Relaxed structures: Pm-3m HfIr3(111) on Pm-3m PaIr3(111)

1 cell of HfIr3(111) on 1 of PaIr3(111), with [01-1] along [10-1]; the film is strained by +3.1% and +3.1% in the plane and −1.2% along its normal. The learned potential PET-MAD placed the film on the substrate, for up to three pairs of terminations. DFT then relaxed up to 6 Å on each side of the interface, with the rest of the substrate held and the rest of the film rigid, and the same atoms of each slab alone.

The interface (6 Hf, 33 Ir and 5 Pa atoms), relaxed in r2SCAN+rVV10:
44
Lattice="5.7266 0 0 -2.8633 4.9594 0 0 0 36" pbc="T T F"
Ir 1.441 0.835 6.63
Ir 4.285 0.821 6.631
Pa -0.006 3.294 6.56
Ir 2.856 3.295 6.636
Pa 2.861 4.954 8.862
Ir -1.419 2.486 8.967
Ir 1.417 2.484 8.969
Ir -0.001 4.945 8.968
Ir 0 1.653 11.288
Pa 2.863 1.653 11.288
Ir -1.432 4.133 11.288
Ir 1.432 4.133 11.288
Ir 1.433 0.826 13.615
Ir 4.295 0.827 13.614
Pa 0.004 3.305 13.632
Ir 2.865 3.307 13.615
Ir 2.865 0.012 15.947
Ir 4.286 2.474 15.947
Pa 0.003 0 15.975
Ir 1.445 2.473 15.951
Ir 0.002 1.67 18.238
Hf 2.866 1.654 18.241
Ir -1.413 4.124 18.241
Ir 1.42 4.126 18.238
Ir 1.44 0.825 20.471
Ir 4.301 0.826 20.472
Hf 0.009 3.304 20.495
Ir 2.872 3.304 20.471
Ir 2.877 0 22.714
Ir -1.422 2.473 22.714
Ir 1.448 2.474 22.712
Hf -2.849 4.955 22.706
Ir 0.015 1.649 24.945
Hf 2.879 1.647 24.945
Ir -1.415 4.126 24.945
Ir 1.447 4.127 24.945
Ir 1.439 0.816 27.195
Ir 4.318 0.816 27.196
Hf 0.013 3.299 27.21
Ir 2.878 3.311 27.195
Hf -2.851 4.952 29.335
Ir -1.409 2.477 29.372
Ir 1.453 2.47 29.371
Ir 0.015 4.951 29.37

The strained slab of Pm-3m HfIr3(111) alone (6 Hf and 18 Ir atoms), relaxed in r2SCAN+rVV10:
24
Lattice="5.7266 0 0 -2.8633 4.9594 0 0 0 25.6" pbc="T T F"
Ir 0.005 1.69 7.3
Hf 2.868 1.659 7.263
Ir -1.442 4.148 7.309
Ir 1.408 4.122 7.299
Ir 1.46 0.859 9.438
Ir 4.266 0.851 9.439
Ir 2.856 3.278 9.438
Hf -0.006 3.318 9.468
Hf 0.003 0.007 11.693
Ir 2.864 0.013 11.687
Ir -1.435 2.485 11.687
Ir 1.435 2.486 11.688
Ir 0.004 1.661 13.922
Hf 2.868 1.659 13.922
Ir -1.427 4.138 13.922
Ir 1.435 4.139 13.922
Ir 1.428 0.828 16.172
Ir 4.307 0.828 16.173
Hf 0.001 3.31 16.187
Ir 2.866 3.322 16.172
Hf 0.001 0.005 18.312
Ir 2.867 0.003 18.347
Ir -1.421 2.489 18.348
Ir 1.441 2.482 18.348
